Relaxed structures: Im-3m Fe(110) on Fm-3m Na2Te(110)

6 cells of Fe(110) on 1 of Na2Te(110), with [1-1-1] along [1-10]; the film is strained by +3.3% and +3.3% in the plane and −3.6% along its normal. The learned potential PET-MAD placed the film on the substrate, for up to three pairs of terminations. DFT then relaxed up to 6 Å on each side of the interface, with the rest of the substrate held and the rest of the film rigid, and the same atoms of each slab alone.

The interface (Fe36Na16Te8), relaxed in r2SCAN+rVV10:
60
Lattice="5.1078 0 0 0 7.2235 0 0 0 43.2" pbc="T T F"
Te 2.564 3.611 6.51
Na 0.009 1.986 6.572
Na 0.009 5.235 6.577
Te 5.107 0.002 8.95
Na 2.555 1.823 9.018
Na 2.553 5.4 9.015
Na 0 1.806 11.558
Te 2.554 3.612 11.558
Na 0 5.418 11.558
Te 0 0 14.112
Na 2.554 1.806 14.112
Na 2.554 5.418 14.112
Na 0 1.806 16.666
Te 2.554 3.612 16.666
Na 0 5.418 16.666
Te 0 0 19.22
Na 2.554 1.806 19.22
Na 2.554 5.418 19.22
Te 2.54 3.607 21.723
Na 5.099 1.796 21.83
Na 5.089 5.418 21.829
Na 2.55 1.924 24.308
Na 2.502 5.286 24.309
Te 5.066 7.205 24.548
Fe 4.092 1.187 26.843
Fe 0.817 5.882 26.829
Fe 1.571 1.123 26.915
Fe 5.008 3.539 26.86
Fe 3.341 5.954 26.949
Fe 2.444 3.539 26.95
Fe 0.749 2.343 28.824
Fe 3.308 2.311 28.84
Fe 4.151 4.72 28.833
Fe 1.589 4.762 28.841
Fe 5.003 7.143 28.79
Fe 2.446 7.153 28.83
Fe 1.595 1.127 30.794
Fe 4.155 1.117 30.794
Fe 2.447 3.533 30.798
Fe 5.002 3.531 30.799
Fe 0.737 5.949 30.796
Fe 3.296 5.94 30.793
Fe 0.742 2.328 32.745
Fe 3.296 2.328 32.745
Fe 1.594 4.736 32.745
Fe 4.148 4.736 32.745
Fe 2.445 7.144 32.745
Fe 4.999 7.144 32.745
Fe 1.594 1.124 34.69
Fe 4.148 1.124 34.69
Fe 2.445 3.532 34.69
Fe 4.999 3.532 34.69
Fe 0.742 5.94 34.69
Fe 3.296 5.94 34.69
Fe 0.742 2.328 36.636
Fe 3.296 2.328 36.636
Fe 1.594 4.736 36.636
Fe 4.148 4.736 36.636
Fe 2.445 7.144 36.636
Fe 4.999 7.144 36.636

The strained slab of Im-3m Fe(110) alone (Fe36), relaxed in r2SCAN+rVV10:
36
Lattice="5.1078 0 0 0 7.2235 0 0 0 23.04" pbc="T T F"
Fe 1.563 1.113 6.678
Fe 4.117 1.113 6.678
Fe 2.414 3.521 6.678
Fe 4.968 3.521 6.678
Fe 0.712 5.928 6.678
Fe 3.266 5.928 6.678
Fe 0.712 2.317 8.578
Fe 3.266 2.317 8.578
Fe 1.563 4.725 8.578
Fe 4.117 4.725 8.578
Fe 2.414 7.133 8.578
Fe 4.968 7.133 8.578
Fe 1.563 1.113 10.544
Fe 4.117 1.113 10.544
Fe 2.414 3.521 10.544
Fe 4.968 3.521 10.544
Fe 0.712 5.929 10.544
Fe 3.266 5.929 10.544
Fe 0.712 2.317 12.493
Fe 3.266 2.317 12.493
Fe 1.563 4.725 12.493
Fe 4.117 4.725 12.493
Fe 2.414 7.133 12.493
Fe 4.968 7.133 12.493
Fe 1.563 1.113 14.438
Fe 4.117 1.113 14.438
Fe 2.414 3.521 14.438
Fe 4.968 3.521 14.438
Fe 0.712 5.929 14.438
Fe 3.266 5.929 14.438
Fe 0.712 2.317 16.384
Fe 3.266 2.317 16.384
Fe 1.563 4.725 16.384
Fe 4.117 4.725 16.384
Fe 2.414 7.133 16.384
Fe 4.968 7.133 16.384
